Relaxed crystal structures

MgAuInSe2 (I4/mmm), relaxed in r2SCAN+rVV10:
{"group": "I4/mmm", "cell": {"a": 3.899, "c": 28.111}, "sites": [["Mg", "4e", 0, 0, 0.1627], ["Au", "4d", 0, 0.5, 0.25], ["In", "4e", 0, 0, 0.4467], ["Se", "4e", 0, 0, 0.0635], ["Se", "4e", 0, 0, 0.3496]]}

MgAuInSe2 (P3m1), relaxed in r2SCAN+rVV10:
{"group": "P3m1", "cell": {"a": 4.002, "c": 9.574}, "sites": [["Se", "1a", 0, 0, 0], ["Mg", "1b", "1/3", "2/3", 0.103], ["Se", "1c", "2/3", "1/3", 0.3219], ["In", "1a", 0, 0, 0.4786], ["Au", "1a", 0, 0, 0.7437]]}

MgAuInSe2 (P3m1), relaxed in r2SCAN+rVV10:
{"group": "P3m1", "cell": {"a": 4.126, "c": 9.726}, "sites": [["Se", "1a", 0, 0, 0], ["Mg", "1b", "1/3", "2/3", 0.0789], ["Se", "1b", "1/3", "2/3", 0.348], ["In", "1a", 0, 0, 0.4847], ["Au", "1a", 0, 0, 0.7457]]}

MgAuInSe2 (Pccm), relaxed in r2SCAN+rVV10:
{"group": "Pccm", "cell": {"a": 7.583, "b": 4.518, "c": 7.381}, "sites": [["Mg", "2e", 0, 0, 0.25], ["Au", "2d", 0.5, 0, 0], ["In", "2h", 0.5, 0.5, 0.25], ["Se", "4q", 0.1983, 0.2364, 0]]}

MgAuInSe2 (P-3m1), relaxed in r2SCAN+rVV10:
{"group": "P-3m1", "cell": {"a": 3.966, "c": 34.154}, "sites": [["Au", "2d", "1/3", "2/3", 0.0219], ["Au", "2d", "2/3", "1/3", 0.0675], ["In", "2d", "1/3", "2/3", 0.1127], ["Se", "2c", 0, 0, 0.1669], ["Mg", "2d", "2/3", "1/3", 0.2124], ["Se", "2d", "1/3", "2/3", 0.2573], ["Mg", "2c", 0, 0, 0.3041], ["Se", "2d", "2/3", "1/3", 0.3434], ["In", "2d", "2/3", "1/3", 0.4164], ["Se", "2d", "1/3", "2/3", 0.4536]]}

MgAuInSe2 (P-3m1), relaxed in r2SCAN+rVV10:
{"group": "P-3m1", "cell": {"a": 4.001, "c": 136.351}, "sites": [["Au", "2d", "1/3", "2/3", 0.0055], ["Au", "2d", "2/3", "1/3", 0.0166], ["In", "2d", "1/3", "2/3", 0.0276], ["Au", "2d", "2/3", "1/3", 0.0387], ["Au", "2d", "1/3", "2/3", 0.0498], ["Au", "2d", "2/3", "1/3", 0.061], ["In", "2d", "1/3", "2/3", 0.0719], ["Au", "2d", "2/3", "1/3", 0.0828], ["Au", "2d", "1/3", "2/3", 0.0941], ["Au", "2d", "2/3", "1/3", 0.1053], ["In", "2d", "1/3", "2/3", 0.1167], ["Se", "2c", 0, 0, 0.1302], ["Mg", "2d", "2/3", "1/3", 0.1415], ["Se", "2d", "1/3", "2/3", 0.1527], ["Mg", "2c", 0, 0, 0.1644], ["Se", "2d", "2/3", "1/3", 0.1741], ["In", "2d", "2/3", "1/3", 0.1924], ["Se", "2d", "1/3", "2/3", 0.2016], ["Se", "2d", "2/3", "1/3", 0.2247], ["In", "2d", "1/3", "2/3", 0.2339], ["Se", "2d", "1/3", "2/3", 0.2522], ["Mg", "2c", 0, 0, 0.262], ["Se", "2d", "2/3", "1/3", 0.2736], ["Mg", "2d", "1/3", "2/3", 0.2849], ["Se", "2c", 0, 0, 0.2962], ["Mg", "2d", "2/3", "1/3", 0.3078], ["Se", "2d", "1/3", "2/3", 0.3176], ["In", "2d", "1/3", "2/3", 0.3359], ["Se", "2c", 0, 0, 0.3451], ["Se", "2d", "1/3", "2/3", 0.3683], ["In", "2c", 0, 0, 0.3775], ["Se", "2c", 0, 0, 0.3958], ["Mg", "2d", "2/3", "1/3", 0.4056], ["Se", "2d", "1/3", "2/3", 0.4171], ["Mg", "2c", 0, 0, 0.4285], ["Se", "2d", "2/3", "1/3", 0.4397], ["Mg", "2d", "1/3", "2/3", 0.4513], ["Se", "2c", 0, 0, 0.4611], ["In", "2c", 0, 0, 0.4794], ["Se", "2d", "2/3", "1/3", 0.4886]]}

MgAuInSe2 (P21/m), relaxed in r2SCAN+rVV10:
{"group": "P2_1/m", "cell": {"a": 6.872, "b": 3.945, "c": 59.055, "beta": 93.36}, "sites": [["Au", "2e", 0.8702, 0.25, 0.0072], ["Au", "2e", 0.5792, 0.75, 0.0148], ["In", "2e", 0.2479, 0.25, 0.0276], ["Au", "2e", 0.9704, 0.75, 0.0459], ["Au", "2e", 0.6694, 0.25, 0.0484], ["Au", "2e", 0.3748, 0.75, 0.0579], ["Au", "2e", 0.1481, 0.25, 0.0801], ["Au", "2e", 0.7278, 0.75, 0.0829], ["In", "2e", 0.5158, 0.25, 0.1037], ["In", "2e", 0.0546, 0.75, 0.111], ["Se", "2e", 0.9058, 0.25, 0.1408], ["Se", "2e", 0.3988, 0.75, 0.1387], ["Mg", "2e", 0.2449, 0.25, 0.1659], ["Mg", "2e", 0.749, 0.75, 0.1661], ["Se", "2e", 0.5912, 0.25, 0.1918], ["Se", "2e", 0.0949, 0.75, 0.1926], ["Mg", "2e", 0.9419, 0.25, 0.2191], ["Mg", "2e", 0.4391, 0.75, 0.2192], ["Se", "2e", 0.2852, 0.25, 0.2423], ["Se", "2e", 0.7843, 0.75, 0.2419], ["In", "2e", 0.3073, 0.25, 0.2845], ["In", "2e", 0.8068, 0.75, 0.2842], ["Se", "2e", 0.6514, 0.25, 0.306], ["Se", "2e", 0.1495, 0.75, 0.306], ["Se", "2e", 0.3464, 0.25, 0.3599], ["Se", "2e", 0.8463, 0.75, 0.3599], ["In", "2e", 0.6898, 0.25, 0.3816], ["In", "2e", 0.1898, 0.75, 0.3816], ["Se", "2e", 0.712, 0.25, 0.4238], ["Se", "2e", 0.212, 0.75, 0.4238], ["Mg", "2e", 0.0564, 0.25, 0.4468], ["Mg", "2e", 0.5563, 0.75, 0.4468], ["Se", "2e", 0.4032, 0.25, 0.4737], ["Se", "2e", 0.9033, 0.75, 0.4737], ["Mg", "2e", 0.75, 0.25, 0.5]]}

MgInSe2 (I4/mmm), no spin, relaxed in r2SCAN+rVV10:
{"group": "I4/mmm", "cell": {"a": 3.947, "c": 23.209}, "sites": [["In", "4e", 0, 0, 0.0628], ["Se", "4e", 0, 0, 0.4201], ["Se", "4e", 0, 0, 0.1905], ["Mg", "4e", 0, 0, 0.3063]]}

MgAuInSe2 (P-3), relaxed in r2SCAN+rVV10:
{"group": "P-3", "cell": {"a": 7.954, "c": 33.611}, "sites": [["Au", "2d", "1/3", "2/3", 0.0422], ["Au", "6g", 0.7713, 0.7831, 0.0334], ["Au", "6g", 0.9005, 0.5147, 0.0336], ["Au", "2c", 0, 0, 0.0974], ["In", "2d", "2/3", "1/3", 0.1033], ["In", "6g", 0.2424, 0.388, 0.1007], ["Se", "2c", 0, 0, 0.1716], ["Se", "6g", 0.492, 0.0015, 0.1603], ["Mg", "2d", "1/3", "2/3", 0.2081], ["Mg", "6g", 0.8427, 0.6639, 0.2075], ["Se", "2d", "2/3", "1/3", 0.2524], ["Se", "6g", 0.1669, 0.3383, 0.2543], ["Mg", "2c", 0, 0, 0.3004], ["Mg", "6g", 0.4995, -0.0039, 0.3013], ["Se", "2d", "1/3", "2/3", 0.3424], ["Se", "6g", 0.8322, 0.6664, 0.3406], ["In", "2d", "1/3", "2/3", 0.4164], ["In", "6g", 0.8335, 0.6668, 0.4148], ["Se", "2d", "2/3", "1/3", 0.4524], ["Se", "6g", 0.1655, 0.3311, 0.453]]}

MgAuInSe2 (P21/m), relaxed in r2SCAN+rVV10:
{"group": "P2_1/m", "cell": {"a": 6.952, "b": 4.027, "c": 67.449, "beta": 88.97}, "sites": [["Au", "2e", 0.8653, 0.25, 0.0046], ["Au", "2e", 0.5861, 0.75, 0.0111], ["In", "2e", 0.2234, 0.25, 0.0257], ["Au", "2e", 0.958, 0.75, 0.0377], ["Au", "2e", 0.6511, 0.25, 0.0411], ["Au", "2e", 0.3711, 0.75, 0.0482], ["Au", "2e", -0.0283, 0.25, 0.0695], ["In", "2e", 0.7032, 0.75, 0.0733], ["Au", "2e", 0.4491, 0.25, 0.0843], ["Au", "2e", 0.1774, 0.75, 0.0859], ["Mg", "2e", 1.0108, 0.25, 0.1107], ["Mg", "2e", 0.4696, 0.75, 0.1136], ["Se", "2e", 0.3115, 0.25, 0.136], ["Se", "2e", 0.8149, 0.75, 0.1319], ["Mg", "2e", 0.6469, 0.25, 0.1577], ["Mg", "2e", 0.144, 0.75, 0.1592], ["Se", "2e", 0.9716, 0.25, 0.1776], ["Se", "2e", 0.4791, 0.75, 0.1775], ["In", "2e", 0.9645, 0.25, 0.215], ["In", "2e", 0.468, 0.75, 0.2147], ["Se", "2e", 0.297, 0.25, 0.2327], ["Se", "2e", 0.7969, 0.75, 0.2332], ["Se", "2e", 0.9546, 0.25, 0.2797], ["Se", "2e", 0.4545, 0.75, 0.2797], ["In", "2e", 0.2852, 0.25, 0.2981], ["In", "2e", 0.785, 0.75, 0.2981], ["Se", "2e", 0.2788, 0.25, 0.3351], ["Se", "2e", 0.7788, 0.75, 0.3351], ["Mg", "2e", 0.6089, 0.25, 0.3549], ["Mg", "2e", 0.1089, 0.75, 0.3549], ["Se", "2e", 0.938, 0.25, 0.3781], ["Se", "2e", 0.4381, 0.75, 0.3781], ["Mg", "2e", 0.2672, 0.25, 0.4016], ["Mg", "2e", 0.7671, 0.75, 0.4016], ["Se", "2e", 0.5973, 0.25, 0.4212], ["Se", "2e", 0.0973, 0.75, 0.4212], ["In", "2e", 0.5908, 0.25, 0.4582], ["In", "2e", 0.0908, 0.75, 0.4582], ["Se", "2e", 0.9213, 0.25, 0.4766], ["Se", "2e", 0.4213, 0.75, 0.4766]]}

MgAuInSe2 (P21/m), relaxed in r2SCAN+rVV10:
{"group": "P2_1/m", "cell": {"a": 6.793, "b": 3.937, "c": 68.84, "beta": 90.89}, "sites": [["Au", "2e", 0.8562, 0.25, 0.0048], ["Au", "2e", 0.5493, 0.75, 0.0137], ["Au", "2e", 0.2451, 0.25, 0.0235], ["Au", "2e", 0.9617, 0.75, 0.0348], ["Au", "2e", 0.6583, 0.25, 0.0407], ["Au", "2e", 0.3538, 0.75, 0.0515], ["Au", "2e", 0.0886, 0.25, 0.0664], ["Au", "2e", 0.7281, 0.75, 0.0692], ["In", "2e", 0.4746, 0.25, 0.0843], ["In", "2e", 0.0197, 0.75, 0.0956], ["Se", "2e", 0.8571, 0.25, 0.1199], ["Se", "2e", 0.3554, 0.75, 0.1171], ["Mg", "2e", 0.1942, 0.25, 0.1405], ["Mg", "2e", 0.6946, 0.75, 0.1417], ["Se", "2e", 0.5278, 0.25, 0.1634], ["Se", "2e", 0.0327, 0.75, 0.164], ["Mg", "2e", 0.8696, 0.25, 0.1863], ["Mg", "2e", 0.3652, 0.75, 0.1866], ["Se", "2e", 0.2045, 0.25, 0.2092], ["Se", "2e", 0.7036, 0.75, 0.2088], ["Mg", "2e", 0.5413, 0.25, 0.2317], ["Mg", "2e", 0.0405, 0.75, 0.2317], ["Se", "2e", 0.8773, 0.25, 0.2542], ["Se", "2e", 0.3779, 0.75, 0.2543], ["Mg", "2e", 0.215, 0.25, 0.2774], ["Mg", "2e", 0.7142, 0.75, 0.2774], ["Se", "2e", 0.5516, 0.25, 0.2972], ["Se", "2e", 0.0515, 0.75, 0.2972], ["In", "2e", 0.5568, 0.25, 0.3334], ["In", "2e", 0.0568, 0.75, 0.3333], ["Se", "2e", 0.8939, 0.25, 0.3521], ["Se", "2e", 0.3935, 0.75, 0.3521], ["Se", "2e", 0.5665, 0.25, 0.3983], ["Se", "2e", 0.0665, 0.75, 0.3983], ["In", "2e", 0.9034, 0.25, 0.4174], ["In", "2e", 0.4034, 0.75, 0.4174], ["In", "2e", 0.9098, 0.25, 0.4578], ["In", "2e", 0.4098, 0.75, 0.4578], ["Se", "2e", 0.5789, 0.25, 0.477], ["Se", "2e", 0.0789, 0.75, 0.477]]}

MgAuInSe2 (P21/m), relaxed in r2SCAN+rVV10:
{"group": "P2_1/m", "cell": {"a": 6.875, "b": 3.986, "c": 68.187, "beta": 87.77}, "sites": [["Au", "2e", 0.8713, 0.25, 0.0072], ["Au", "2e", 0.5773, 0.75, 0.012], ["In", "2e", 0.2329, 0.25, 0.0247], ["Au", "2e", 0.9504, 0.75, 0.0387], ["Au", "2e", 0.638, 0.25, 0.0419], ["Au", "2e", 0.3501, 0.75, 0.0495], ["Au", "2e", -0.0701, 0.25, 0.0695], ["Au", "2e", 0.6605, 0.75, 0.0755], ["Au", "2e", 0.3873, 0.25, 0.0807], ["In", "2e", 0.1209, 0.75, 0.0867], ["Se", "2e", 0.5578, 0.25, 0.1253], ["Se", "2e", 1.0543, 0.75, 0.1287], ["In", "2e", 0.8691, 0.25, 0.1464], ["In", "2e", 0.3948, 0.75, 0.1451], ["Se", "2e", 0.8722, 0.25, 0.1829], ["Se", "2e", 0.3744, 0.75, 0.1818], ["Mg", "2e", 0.2021, 0.25, 0.202], ["Mg", "2e", 0.697, 0.75, 0.2024], ["Se", "2e", 0.522, 0.25, 0.2254], ["Se", "2e", 1.0247, 0.75, 0.2253], ["Mg", "2e", 0.8488, 0.25, 0.248], ["Mg", "2e", 0.3467, 0.75, 0.2482], ["Se", "2e", 0.1719, 0.25, 0.2708], ["Se", "2e", 0.6725, 0.75, 0.2707], ["Mg", "2e", 0.4968, 0.25, 0.2936], ["Mg", "2e", 0.9961, 0.75, 0.2936], ["Se", "2e", 0.8208, 0.25, 0.3162], ["Se", "2e", 0.3212, 0.75, 0.3162], ["Mg", "2e", 0.1454, 0.25, 0.3395], ["Mg", "2e", 0.645, 0.75, 0.3395], ["Se", "2e", 0.4714, 0.25, 0.3592], ["Se", "2e", 0.9714, 0.75, 0.3592], ["In", "2e", 0.4565, 0.25, 0.3958], ["In", "2e", 0.9566, 0.75, 0.3958], ["Se", "2e", 0.7835, 0.25, 0.4143], ["Se", "2e", 0.2833, 0.75, 0.4143], ["Se", "2e", 0.4309, 0.25, 0.4606], ["Se", "2e", 0.9309, 0.75, 0.4606], ["In", "2e", 0.7574, 0.25, 0.4796], ["In", "2e", 0.2575, 0.75, 0.4796]]}

MgAuInSe2 (P21/m), relaxed in r2SCAN+rVV10:
{"group": "P2_1/m", "cell": {"a": 5.574, "b": 3.925, "c": 40.874, "beta": 90.78}, "sites": [["Mg", "2e", 0.2083, 0.25, 0.281], ["Mg", "2e", 0.2379, 0.25, 0.3821], ["Mg", "2e", 0.2476, 0.25, 0.4761], ["Mg", "2e", 0.2568, 0.25, 0.5693], ["Au", "2e", 0.1224, 0.25, 0.9802], ["Au", "2e", 0.1296, 0.25, 0.9044], ["Au", "2e", 0.6132, 0.25, 0.0608], ["Au", "2e", 0.6181, 0.25, 0.9794], ["In", "2e", 0.0104, 0.25, 0.8048], ["In", "2e", 0.1277, 0.25, 0.0582], ["In", "2e", 0.2674, 0.25, 0.6689], ["In", "2e", 0.5606, 0.25, 0.1277], ["Se", "2e", 0.6858, 0.25, 0.1909], ["Se", "2e", 0.7165, 0.25, 0.758], ["Se", "2e", 0.7262, 0.25, 0.2884], ["Se", "2e", 0.7382, 0.25, 0.3834], ["Se", "2e", 0.7477, 0.25, 0.4769], ["Se", "2e", 0.757, 0.25, 0.5703], ["Se", "2e", 0.7661, 0.25, 0.6636], ["Se", "2e", 0.7835, 0.25, 0.8621]]}
